Relaxed structures from a DFT study of an N vacancy near the interface of Al2O3 on GaN(0001)

They can include metastable forms and reference structures, such as a clean host or a free molecule. Learned potentials proposed many of the starting structures, and made any amorphous part.

A periodic cell (Al52Ga75H4N74O79, charge -3), relaxed in r2SCAN:
284
Lattice="11.4785 0 0 -0.4415 11.47 0 -0.3313 -0.3754 23.6772" pbc="T T T"
N 7.863 5.493 0.014
N 0.791 10.083 0.015
N 8.737 2.448 0.091
N 2.527 3.998 0.066
N 10.953 4.781 0.104
N 4.75 6.261 0.144
N 6.961 8.549 0.135
N 6.537 0.166 0.217
N 0.334 1.679 0.167
N 1.684 7.056 0.231
N 3.907 9.363 0.177
N 10.045 7.83 0.277
N 9.153 10.881 0.276
Ga 5.158 1.48 0.667
Ga 2.154 2.182 0.692
Ga 7.356 3.734 0.67
Ga 4.315 4.465 0.741
Ga 2.541 10.623 0.742
Ga 8.296 0.725 0.85
Ga 10.473 2.999 0.755
Ga 1.222 5.237 0.793
Ga 9.574 6 0.795
Ga 6.555 6.745 0.768
Ga 3.481 7.567 0.81
Ga 0.343 8.353 0.825
Ga 5.669 9.823 0.83
Ga 10.966 11.331 0.796
Ga 8.681 9.076 0.888
N 5.181 1.437 2.65
N 2.106 2.186 2.652
N 10.491 2.956 2.699
N 7.388 3.724 2.661
N 4.307 4.485 2.692
N 1.219 5.252 2.727
N 9.598 6.012 2.736
N 6.523 6.782 2.722
N 3.433 7.554 2.739
N 2.535 10.611 2.7
N 10.948 11.361 2.734
N 8.279 0.68 2.772
N 0.348 8.323 2.754
N 8.717 9.08 2.805
N 5.644 9.845 2.761
Ga 3.428 0.925 3.342
Ga 5.634 3.209 3.336
Ga 2.549 3.96 3.338
Ga 6.498 0.176 3.376
Ga 0.347 1.686 3.354
Ga 8.716 2.475 3.369
Ga 10.923 4.736 3.366
Ga 7.829 5.494 3.368
Ga 4.755 6.266 3.363
Ga 1.668 7.035 3.384
Ga 10.056 7.794 3.397
Ga 6.951 8.558 3.421
Ga 3.863 9.345 3.381
Ga 0.792 10.099 3.409
Ga 9.173 10.873 3.407
N 6.506 0.163 5.324
N 3.421 0.917 5.298
N 0.339 1.673 5.308
N 8.72 2.452 5.322
N 5.634 3.215 5.295
N 2.547 3.952 5.282
N 10.903 4.725 5.304
N 7.829 5.511 5.319
N 4.743 6.28 5.312
N 1.653 7.016 5.319
N 10.062 7.793 5.342
N 3.858 9.332 5.33
N 6.962 8.571 5.362
N 0.781 10.081 5.351
N 9.177 10.861 5.352
Ga 4.302 4.493 5.935
Ga 1.203 5.215 5.915
Ga 8.278 0.663 5.971
Ga 5.178 1.438 5.957
Ga 2.098 2.183 5.967
Ga 10.492 2.94 5.97
Ga 7.396 3.729 5.962
Ga 9.597 6.014 5.973
Ga 6.504 6.783 5.98
Ga 3.403 7.544 5.981
Ga 0.35 8.287 6.011
Ga 8.746 9.069 5.999
Ga 5.622 9.849 5.981
Ga 2.542 10.611 5.985
Ga 10.946 11.365 5.998
N 1.163 5.138 7.821
N 8.278 0.649 7.924
N 5.168 1.453 7.907
N 2.087 2.171 7.926
N 10.485 2.908 7.927
N 7.399 3.74 7.913
N 4.293 4.52 7.881
N 9.586 6.021 7.924
N 6.498 6.808 7.93
N 3.361 7.552 7.928
N 5.617 9.863 7.929
N 2.535 10.619 7.93
N -0.077 -0.122 7.951
N 0.368 8.267 7.96
N 8.771 9.065 7.953
Ga 8.711 2.437 8.546
Ga 5.614 3.247 8.516
Ga 2.542 3.961 8.52
Ga 10.874 4.711 8.542
Ga 6.977 8.606 8.541
Ga 6.495 0.192 8.565
Ga 3.414 0.924 8.588
Ga 0.339 1.65 8.623
Ga 7.822 5.537 8.577
Ga 4.706 6.321 8.551
Ga 10.103 7.771 8.639
Ga 3.838 9.331 8.573
Ga 0.797 10.049 8.617
Ga 9.19 10.864 8.586
Ga 1.613 6.876 8.656
N 5.61 3.309 10.447
N 6.487 0.276 10.514
N 3.393 0.99 10.548
N 8.714 2.461 10.487
N 2.562 4.019 10.485
N 10.821 4.729 10.512
N 7.781 5.578 10.544
N 4.644 6.422 10.485
N 7.02 8.672 10.477
N 3.874 9.443 10.509
N 9.221 10.89 10.536
N 0.337 1.649 10.629
N 10.207 7.765 10.604
N 0.828 10.067 10.57
Ga 1.187 5.416 10.778
Ga 10.463 2.945 11.115
Ga 7.382 3.754 11.053
Ga 4.322 4.616 11.067
Ga 6.438 6.902 11.096
Ga 8.845 9.091 11.098
Ga 5.657 9.939 11.062
Ga 8.282 0.675 11.177
Ga 5.146 1.562 11.164
Ga 2.099 2.282 11.189
Ga 2.549 10.68 11.201
Ga 9.55 6.043 11.26
Ga 3.253 7.746 11.271
Ga -0.499 11.278 11.281
Ga 0.656 8.231 11.383
H 8.328 0.633 12.713
O 1.058 5.128 12.708
O 7.317 3.399 12.89
O 4.768 4.791 12.93
O 6.613 7.39 12.873
O 9.074 9.006 12.95
O 5.408 10.02 12.897
O 4.831 1.938 12.955
O 1.842 2.543 13.05
O 3.983 7.553 12.974
O 10.392 3.032 13.07
O 9.04 6.14 13.148
O -0.23 10.743 13.101
O 2.588 10.897 13.121
O 0.185 7.921 13.332
Al 5.604 3.329 13.737
Al 0.501 3.683 13.719
Al 8.177 7.686 13.671
Al 5.356 8.406 13.829
Al 8.74 2.922 13.865
Al 4.063 6.087 13.94
Al 0.852 6.407 13.892
Al 4.216 10.895 13.912
Al 10.578 9.258 14.058
Al 1.145 11.217 14.305
Al 2.797 2.485 14.557
O 2.433 6.188 14.739
O 8.628 1.355 14.753
O -0.285 5.256 14.783
Al 9.342 5.743 14.912
O 6.974 8.622 14.889
O 5.492 0.494 15.03
O 4.109 3.627 15.018
O 4.288 9.441 14.982
O 0.381 0.87 15.11
O 5.09 6.829 15.141
O 9.594 7.625 15.131
O 6.624 2.998 15.247
O 8.979 4.018 15.187
O 9.452 10.264 15.236
Al 10.127 0.527 15.339
O 2.975 0.849 15.276
O 0.745 9.754 15.284
O 1.305 3.239 15.364
Al 6.995 1.194 15.59
O 7.539 5.937 15.706
Al 7.974 9.642 15.963
Al 6.513 7.319 16.157
Al 7.466 4.22 16.303
Al 4.456 0.869 16.504
Al 2.433 6.487 16.486
O 7.236 11.098 16.548
Al 0.605 1.973 16.605
Al -0.13 5.01 16.576
Al 4.367 3.981 16.739
Al 4.07 9.165 16.659
O 10.312 1.4 16.846
O 2.575 8.221 16.829
O 0.783 6.407 16.931
Al 0.998 9.165 16.896
O 9.768 5.808 16.955
Al 9.628 7.594 17.015
O 7.983 8.285 17.12
O 6.131 1.445 17.216
O 3.817 2.4 17.318
O 5.938 4.524 17.402
O 3.261 5.237 17.419
O 5.336 8.085 17.367
O 10.798 8.874 17.431
O -0.069 3.518 17.509
O 3.954 10.764 17.451
O 8.513 3.809 17.776
Al 9.586 2.457 18.019
Al 7.143 0.374 18.071
O 1.47 1.369 18.073
O 1.568 9.872 18.486
Al 9.082 5.349 18.682
O 8.492 1.191 18.753
Al 3.354 2.352 19.02
O 9.707 7.216 18.994
Al 5.068 7.686 19.071
Al 10.265 9.287 19.109
Al 1.52 -0.004 19.194
Al 5.911 4.654 19.228
O 5.899 10.793 19.238
O 2.136 3.681 19.314
O 8.673 10.116 19.322
Al 4.078 10.659 19.346
O -0.637 11.004 19.3
Al 0.314 3.457 19.38
Al 2.928 5.329 19.356
O 4.652 6.019 19.426
O 3.74 8.817 19.408
O 10.57 2.18 19.51
O 10.717 4.95 19.45
O 1.684 6.649 19.466
O 3.389 0.617 19.579
Al 1.942 8.452 19.65
Al 9.856 0.489 19.666
O 4.832 3.28 19.686
O 7.561 5.218 19.699
Al -0.185 6.659 19.805
O 6.503 8.092 19.931
Al 7.11 9.687 19.852
O 0.117 8.498 20.067
O 1.574 -0.272 21.118
O 6.739 2.084 21.316
O 0.545 3.623 21.294
O 3.051 5.126 21.282
O 3.97 10.625 21.3
O 9.315 0.617 21.395
O 3.393 2.287 21.51
O 5.819 4.783 21.5
O 10.788 6.317 21.543
O 2.041 8.664 21.46
Al 5.254 2.94 21.57
O 8.969 3.85 21.562
O 7.238 9.762 21.619
Al 3.157 0.458 21.672
Al 7.618 5.136 21.653
O 8.027 6.928 21.71
O 4.825 7.648 21.72
O 10.018 9.263 21.71
Al 0.471 9.598 21.758
Al 8.35 2.127 21.888
Al 2.235 3.644 21.871
Al 10.612 4.515 21.906
Al 6.633 8.07 21.887
Al 4.48 5.898 21.967
Al 3.665 9.011 22.01
Al 9.634 7.526 22.135
Al 8.761 10.475 22.142
H -0.019 1.276 22.822
H 6.244 -0.241 22.873
H 1.348 6.708 22.888
N 3.093 0.505 23.627
N 5.259 2.863 23.616

A periodic cell (Al52Ga75H4N74O79, charge -2, net moment 1 μB), relaxed in r2SCAN:
284
Lattice="11.4785 0 0 -0.4415 11.47 0 -0.3313 -0.3754 23.6772" pbc="T T T"
N 7.859 5.496 0.023
N 0.791 10.086 0.024
N 8.734 2.451 0.098
N 2.524 4.002 0.072
N 10.95 4.783 0.107
N 6.96 8.552 0.143
N 6.535 0.168 0.225
N 0.332 1.681 0.173
N 4.748 6.264 0.151
N 1.682 7.059 0.238
N 3.904 9.364 0.182
N 10.042 7.833 0.283
N 9.15 10.885 0.281
Ga 5.157 1.482 0.671
Ga 2.153 2.186 0.693
Ga 7.353 3.736 0.672
Ga 4.313 4.468 0.744
Ga 2.541 10.624 0.745
Ga 10.47 3.002 0.756
Ga 1.219 5.239 0.794
Ga 9.571 6.003 0.796
Ga 6.552 6.748 0.772
Ga 3.479 7.569 0.812
Ga 0.34 8.355 0.829
Ga 5.666 9.824 0.834
Ga 10.963 11.332 0.799
Ga 8.294 0.727 0.853
Ga 8.68 9.079 0.89
N 5.179 1.438 2.656
N 2.105 2.187 2.655
N 10.49 2.958 2.701
N 7.387 3.726 2.666
N 4.306 4.487 2.697
N 1.217 5.253 2.729
N 9.597 6.014 2.739
N 6.52 6.784 2.728
N 3.43 7.556 2.743
N 2.534 10.612 2.705
N 10.946 11.362 2.737
N 8.278 0.682 2.775
N 0.346 8.324 2.758
N 8.714 9.082 2.808
N 5.642 9.846 2.766
Ga 3.426 0.926 3.343
Ga 5.633 3.211 3.337
Ga 2.548 3.962 3.339
Ga 6.497 0.177 3.377
Ga 0.346 1.688 3.353
Ga 8.715 2.477 3.37
Ga 10.92 4.738 3.366
Ga 7.828 5.496 3.369
Ga 4.752 6.269 3.366
Ga 1.666 7.036 3.385
Ga 10.054 7.796 3.397
Ga 6.95 8.56 3.422
Ga 3.861 9.344 3.384
Ga 0.79 10.1 3.411
Ga 9.171 10.874 3.408
N 6.504 0.165 5.324
N 3.419 0.918 5.298
N 0.337 1.675 5.306
N 8.718 2.454 5.321
N 5.633 3.217 5.295
N 2.545 3.953 5.281
N 10.9 4.726 5.303
N 7.827 5.513 5.319
N 4.739 6.284 5.315
N 1.649 7.017 5.32
N 10.059 7.795 5.342
N 3.855 9.331 5.333
N 6.96 8.573 5.364
N 0.779 10.082 5.352
N 9.175 10.863 5.352
Ga 4.301 4.495 5.934
Ga 1.201 5.215 5.914
Ga 8.276 0.664 5.971
Ga 5.176 1.44 5.957
Ga 2.096 2.184 5.965
Ga 10.49 2.942 5.969
Ga 7.394 3.731 5.962
Ga 9.595 6.016 5.973
Ga 6.502 6.785 5.981
Ga 3.397 7.544 5.985
Ga 0.347 8.289 6.011
Ga 8.744 9.071 6
Ga 5.62 9.85 5.981
Ga 2.541 10.613 5.986
Ga 10.944 11.367 5.997
N 1.162 5.135 7.819
N -0.079 -0.12 7.948
N 8.277 0.649 7.921
N 5.168 1.455 7.904
N 2.086 2.17 7.921
N 10.484 2.908 7.923
N 7.399 3.742 7.911
N 4.294 4.521 7.877
N 9.585 6.023 7.921
N 6.495 6.81 7.928
N 3.351 7.549 7.934
N 5.615 9.862 7.927
N 2.535 10.62 7.928
N 0.368 8.268 7.96
N 8.771 9.066 7.951
Ga 8.71 2.438 8.545
Ga 5.615 3.249 8.514
Ga 2.545 3.959 8.515
Ga 10.87 4.711 8.539
Ga 6.976 8.607 8.542
Ga 6.494 0.193 8.564
Ga 3.415 0.925 8.586
Ga 0.339 1.652 8.621
Ga 7.82 5.539 8.576
Ga 4.704 6.322 8.554
Ga 10.102 7.773 8.639
Ga 3.836 9.331 8.574
Ga 0.797 10.053 8.616
Ga 9.19 10.866 8.586
Ga 1.602 6.871 8.652
N 5.613 3.313 10.442
N 6.487 0.278 10.51
N 3.397 0.993 10.543
N 8.716 2.463 10.483
N 2.568 4.016 10.476
N 10.821 4.732 10.507
N 7.782 5.583 10.541
N 4.64 6.426 10.485
N 7.022 8.675 10.475
N 3.874 9.444 10.507
N 9.222 10.893 10.534
N 0.338 1.654 10.624
N 10.214 7.769 10.601
N 0.829 10.08 10.565
Ga 1.192 5.401 10.768
Ga 10.464 2.948 11.115
Ga 7.384 3.757 11.053
Ga 4.325 4.618 11.067
Ga 6.437 6.906 11.099
Ga 8.847 9.095 11.1
Ga 5.658 9.941 11.063
Ga 8.281 0.679 11.177
Ga 5.148 1.566 11.162
Ga 2.102 2.282 11.187
Ga 2.553 10.686 11.201
Ga 9.552 6.048 11.261
Ga 3.254 7.755 11.284
Ga -0.5 11.286 11.283
Ga 0.657 8.258 11.382
H 8.327 0.635 12.713
O 1.058 5.146 12.692
O 4.832 1.943 12.95
O 7.324 3.401 12.885
O 4.778 4.796 12.923
O 6.617 7.396 12.872
O 9.079 9.009 12.948
O 5.408 10.026 12.894
O 1.847 2.555 13.042
O 3.991 7.559 12.976
O 10.397 3.04 13.064
O 9.047 6.145 13.141
O -0.225 10.749 13.098
O 2.591 10.896 13.114
O 0.192 7.926 13.307
Al 5.61 3.332 13.736
Al 0.507 3.695 13.717
Al 8.181 7.69 13.672
Al 5.362 8.415 13.833
Al 8.745 2.926 13.866
Al 4.074 6.09 13.939
Al 0.859 6.416 13.89
Al 4.218 10.905 13.913
Al 10.583 9.26 14.061
Al 1.152 11.212 14.308
Al 2.805 2.484 14.549
O 2.441 6.19 14.732
O 8.641 1.359 14.753
O -0.273 5.258 14.777
Al 9.351 5.747 14.908
O 6.981 8.628 14.888
O 5.507 0.501 15.025
O 4.116 3.633 15.009
O 4.295 9.451 14.983
O 0.396 0.864 15.126
O 5.096 6.835 15.142
O 9.608 7.63 15.125
O 6.635 3.003 15.242
O 8.987 4.025 15.184
O 9.458 10.269 15.237
Al 10.139 0.532 15.347
O 2.991 0.844 15.262
O 0.745 9.74 15.275
O 1.315 3.238 15.357
Al 7.007 1.199 15.59
O 7.548 5.946 15.701
Al 7.979 9.65 15.963
Al 6.519 7.325 16.159
Al 7.472 4.228 16.298
Al 4.47 0.873 16.498
Al 2.444 6.497 16.48
Al 0.616 1.989 16.611
Al -0.12 5.028 16.577
O 7.245 11.105 16.552
Al 4.369 3.988 16.732
Al 4.08 9.175 16.661
O 10.323 1.42 16.848
O 2.589 8.229 16.83
O 0.786 6.439 16.907
Al 1.001 9.153 16.893
O 9.776 5.814 16.955
Al 9.633 7.599 17.013
O 7.989 8.291 17.117
O 6.139 1.453 17.214
O 3.82 2.403 17.302
O 5.94 4.531 17.395
O 3.257 5.24 17.417
O 5.343 8.093 17.371
O 10.799 8.881 17.432
O -0.045 3.539 17.512
O 3.961 10.774 17.456
O 8.515 3.818 17.776
Al 9.579 2.462 18.024
Al 7.143 0.379 18.073
O 1.493 1.392 18.091
O 1.568 9.873 18.485
Al 9.081 5.356 18.685
O 8.494 1.194 18.757
Al 3.326 2.347 18.992
O 9.706 7.219 18.998
Al 5.07 7.69 19.073
Al 10.27 9.298 19.106
Al 1.526 -0.002 19.198
Al 5.904 4.652 19.22
O 5.902 10.8 19.244
O 2.134 3.689 19.326
O 8.679 10.121 19.34
O -0.633 11.017 19.296
Al 0.313 3.466 19.383
Al 2.928 5.334 19.359
O 4.651 6.024 19.429
O 3.742 8.822 19.419
Al 4.082 10.665 19.351
O 10.569 2.189 19.51
O 10.711 4.955 19.465
O 1.678 6.654 19.465
O 3.39 0.62 19.591
Al 9.859 0.497 19.672
O 4.817 3.282 19.681
O 7.554 5.217 19.703
Al 1.941 8.456 19.652
Al -0.189 6.667 19.812
O 6.502 8.097 19.939
Al 7.111 9.691 19.858
O 0.114 8.508 20.075
O 1.573 -0.27 21.127
O 6.732 2.086 21.325
O 0.543 3.623 21.303
O 3.046 5.135 21.29
O 3.972 10.63 21.312
O 9.318 0.625 21.403
O 3.396 2.291 21.532
O 5.813 4.781 21.511
O 2.039 8.664 21.467
Al 5.244 2.942 21.562
O 8.963 3.853 21.57
O 10.788 6.324 21.553
O 7.237 9.765 21.628
Al 3.158 0.462 21.675
Al 7.611 5.137 21.651
O 8.024 6.928 21.719
O 4.825 7.65 21.731
O 10.02 9.267 21.727
Al 0.471 9.6 21.762
Al 8.345 2.131 21.892
Al 2.235 3.648 21.871
Al 10.609 4.519 21.904
Al 6.631 8.074 21.889
Al 4.478 5.901 21.971
Al 3.664 9.013 22.012
Al 9.631 7.53 22.14
Al 8.76 10.479 22.144
H -0.02 1.278 22.829
H 6.241 -0.24 22.882
H 1.345 6.711 22.895
N 3.091 0.507 23.637
N 5.258 2.864 23.628

A periodic cell (Al52Ga75H4N74O79, charge -2, net moment 1 μB), relaxed in r2SCAN:
284
Lattice="11.4785 0 0 -0.4415 11.47 0 -0.3313 -0.3754 23.6772" pbc="T T T"
N 7.861 5.49 0.025
N 0.792 10.084 0.023
N 8.738 2.448 0.098
N 2.526 3.998 0.072
N 10.952 4.779 0.1
N 4.75 6.259 0.148
N 6.964 8.549 0.139
N 6.539 0.167 0.222
N 0.335 1.678 0.172
N 1.685 7.057 0.232
N 3.908 9.362 0.178
N 10.044 7.828 0.278
N 9.152 10.881 0.275
Ga 5.159 1.478 0.672
Ga 2.156 2.184 0.694
Ga 7.356 3.732 0.671
Ga 4.314 4.465 0.741
Ga 2.543 10.621 0.739
Ga 8.299 0.725 0.849
Ga 10.474 3.001 0.754
Ga 1.22 5.237 0.787
Ga 9.576 5.998 0.791
Ga 6.555 6.744 0.766
Ga 3.483 7.567 0.805
Ga 0.342 8.352 0.823
Ga 5.671 9.822 0.824
Ga 10.964 11.329 0.793
Ga 8.684 9.075 0.884
N 5.184 1.438 2.654
N 2.11 2.189 2.653
N 10.498 2.959 2.698
N 7.394 3.724 2.663
N 4.311 4.485 2.691
N 1.223 5.254 2.72
N 9.605 6.012 2.732
N 6.529 6.783 2.717
N 3.438 7.557 2.733
N 0.352 8.325 2.748
N 2.539 10.616 2.695
N 10.952 11.365 2.729
N 8.286 0.684 2.77
N 8.722 9.083 2.8
N 5.651 9.849 2.753
Ga 3.43 0.929 3.344
Ga 5.638 3.212 3.336
Ga 2.552 3.965 3.34
Ga 6.505 0.179 3.373
Ga 0.352 1.689 3.355
Ga 8.723 2.478 3.369
Ga 10.931 4.74 3.368
Ga 7.836 5.496 3.364
Ga 4.761 6.267 3.355
Ga 1.672 7.037 3.379
Ga 10.061 7.795 3.392
Ga 6.957 8.561 3.413
Ga 3.868 9.35 3.37
Ga 0.796 10.102 3.405
Ga 9.178 10.875 3.403
N 6.513 0.174 5.313
N 3.423 0.928 5.293
N 0.345 1.681 5.303
N 8.729 2.46 5.315
N 5.639 3.221 5.288
N 2.549 3.963 5.277
N 10.915 4.733 5.299
N 7.838 5.514 5.307
N 4.755 6.282 5.293
N 1.662 7.026 5.305
N 10.067 7.798 5.329
N 6.968 8.578 5.347
N 3.866 9.35 5.306
N 0.786 10.089 5.338
N 9.184 10.87 5.342
Ga 4.305 4.501 5.935
Ga 1.213 5.232 5.934
Ga 8.286 0.67 5.968
Ga 5.182 1.445 5.957
Ga 2.102 2.197 5.975
Ga 10.502 2.951 5.974
Ga 7.401 3.735 5.96
Ga 9.606 6.019 5.971
Ga 6.514 6.789 5.971
Ga 3.421 7.557 5.957
Ga 0.358 8.293 6.009
Ga 8.753 9.075 5.992
Ga 5.63 9.858 5.971
Ga 2.546 10.619 5.981
Ga -0.525 11.371 5.999
N 1.177 5.173 7.834
N -0.069 -0.114 7.942
N 8.289 0.659 7.911
N 5.172 1.459 7.897
N 2.093 2.19 7.925
N 10.496 2.92 7.92
N 7.403 3.743 7.902
N 4.296 4.526 7.871
N 9.595 6.021 7.909
N 6.518 6.813 7.909
N 3.412 7.576 7.872
N 0.372 8.278 7.939
N 8.778 9.075 7.932
N 5.635 9.878 7.906
N 2.541 10.63 7.915
Ga 8.721 2.446 8.545
Ga 5.614 3.255 8.515
Ga 2.538 3.99 8.542
Ga 4.722 6.332 8.535
Ga 6.985 8.614 8.532
Ga 6.505 0.202 8.56
Ga 3.415 0.932 8.589
Ga 0.346 1.657 8.626
Ga 10.893 4.728 8.554
Ga 7.832 5.54 8.573
Ga 10.11 7.775 8.628
Ga 3.854 9.345 8.559
Ga 0.805 10.046 8.621
Ga 9.199 10.869 8.582
Ga 1.665 6.929 8.698
N 5.603 3.311 10.438
N 6.497 0.289 10.501
N 3.386 0.994 10.54
N 8.708 2.459 10.478
N 2.54 4.053 10.498
N 10.793 4.709 10.512
N 7.779 5.573 10.529
N 4.679 6.417 10.458
N 7.02 8.682 10.461
N 3.904 9.478 10.482
N 9.225 10.894 10.525
N 0.338 1.644 10.62
N 10.164 7.764 10.573
N 0.83 10.031 10.564
Ga 1.128 5.46 10.853
Ga 7.377 3.754 11.05
Ga 10.457 2.931 11.121
Ga 4.315 4.628 11.062
Ga 6.45 6.906 11.087
Ga 8.843 9.093 11.089
Ga 5.669 9.953 11.054
Ga 8.287 0.678 11.173
Ga 5.142 1.562 11.156
Ga 2.098 2.294 11.192
Ga 9.545 6.043 11.248
Ga 3.271 7.752 11.198
Ga 2.545 10.665 11.193
Ga -0.484 11.256 11.271
Ga 0.685 8.116 11.371
H 8.338 0.635 12.709
O 1.056 5.047 12.765
O 4.838 1.93 12.946
O 7.316 3.398 12.884
O 4.758 4.789 12.923
O 6.631 7.397 12.858
O 3.999 7.557 12.929
O 9.085 9.009 12.941
O 5.419 10.026 12.888
O 1.831 2.482 13.059
O 10.38 3.001 13.074
O 9.043 6.133 13.134
O -0.223 10.756 13.097
O 2.593 10.898 13.107
O 0.178 7.906 13.372
Al 5.599 3.327 13.731
Al 0.492 3.628 13.743
Al 8.192 7.688 13.666
Al 5.36 8.405 13.807
Al 8.728 2.909 13.87
Al 4.051 6.105 13.913
Al 0.838 6.377 13.894
Al 4.218 10.893 13.899
Al 10.595 9.266 14.04
Al 1.154 11.222 14.301
Al 2.8 2.467 14.557
O 2.431 6.193 14.737
O 8.631 1.344 14.762
O -0.304 5.246 14.812
Al 9.333 5.73 14.898
O 6.974 8.619 14.884
O 5.496 0.483 15.026
O 4.111 3.608 15.01
O 4.285 9.435 14.967
O 0.382 0.865 15.126
O 5.087 6.832 15.119
O 9.562 7.601 15.135
O 6.626 2.987 15.241
O 8.973 4.008 15.191
O 9.459 10.252 15.237
O 2.98 0.832 15.277
O 0.754 9.766 15.289
Al 10.13 0.516 15.351
O 1.314 3.219 15.379
Al 6.995 1.185 15.588
O 7.529 5.925 15.714
Al 7.974 9.636 15.957
Al 6.505 7.313 16.142
Al 7.463 4.209 16.304
Al 4.46 0.856 16.495
Al 2.427 6.478 16.484
Al 0.607 1.969 16.619
Al -0.148 5.013 16.594
Al 4.066 9.155 16.641
O 7.241 11.091 16.552
Al 4.361 3.973 16.728
O 2.573 8.214 16.838
O 10.317 1.386 16.866
Al 0.999 9.161 16.893
O 9.756 5.805 16.991
O 0.785 6.391 16.96
Al 9.612 7.589 17.007
O 7.976 8.29 17.129
O 6.128 1.436 17.215
O 3.814 2.39 17.305
O 5.929 4.51 17.4
O 3.26 5.23 17.424
O 5.327 8.073 17.363
O 10.799 8.855 17.434
O -0.077 3.516 17.524
O 3.952 10.752 17.452
O 8.503 3.799 17.788
Al 9.577 2.448 18.027
Al 7.139 0.366 18.07
O 1.485 1.389 18.11
O 1.569 9.867 18.495
Al 9.071 5.343 18.694
O 8.484 1.181 18.765
Al 3.316 2.334 18.989
O 9.702 7.22 19.027
Al 5.065 7.677 19.064
Al 10.263 9.272 19.106
Al 1.518 -0.013 19.206
Al 5.897 4.637 19.214
O 5.897 10.785 19.24
O 2.127 3.68 19.334
Al 4.076 10.652 19.34
O -0.637 10.996 19.303
Al 0.305 3.446 19.386
Al 2.924 5.324 19.355
O 4.649 6.012 19.443
O 3.742 8.809 19.433
O 8.678 10.109 19.35
O 10.56 2.172 19.523
O 10.701 4.938 19.492
O 1.679 6.644 19.485
O 3.388 0.61 19.597
Al 9.853 0.479 19.669
O 4.812 3.27 19.69
O 7.543 5.205 19.711
Al 1.94 8.446 19.654
Al -0.188 6.657 19.813
Al 7.106 9.676 19.849
O 6.496 8.083 19.937
O 0.117 8.501 20.083
O 1.569 -0.272 21.135
O 6.729 2.073 21.337
O 0.541 3.601 21.311
O 3.043 5.124 21.296
O 3.974 10.625 21.316
O 9.316 0.615 21.406
O 3.397 2.282 21.543
O 5.81 4.768 21.525
O 2.038 8.66 21.473
Al 5.242 2.934 21.561
O 8.959 3.845 21.574
Al 7.606 5.127 21.649
O 10.796 6.319 21.561
O 7.231 9.755 21.623
Al 3.16 0.455 21.671
O 8.022 6.917 21.721
O 4.827 7.642 21.739
O 10.018 9.258 21.732
Al 0.468 9.592 21.756
Al 8.346 2.121 21.888
Al 2.234 3.638 21.868
Al 10.608 4.513 21.888
Al 6.63 8.064 21.883
Al 4.477 5.893 21.964
Al 3.666 9.007 22.004
Al 9.631 7.521 22.133
Al 8.755 10.468 22.137
H -0.016 1.278 22.828
H 6.243 -0.236 22.878
H 1.347 6.709 22.89
N 3.093 0.505 23.64
N 5.26 2.858 23.635
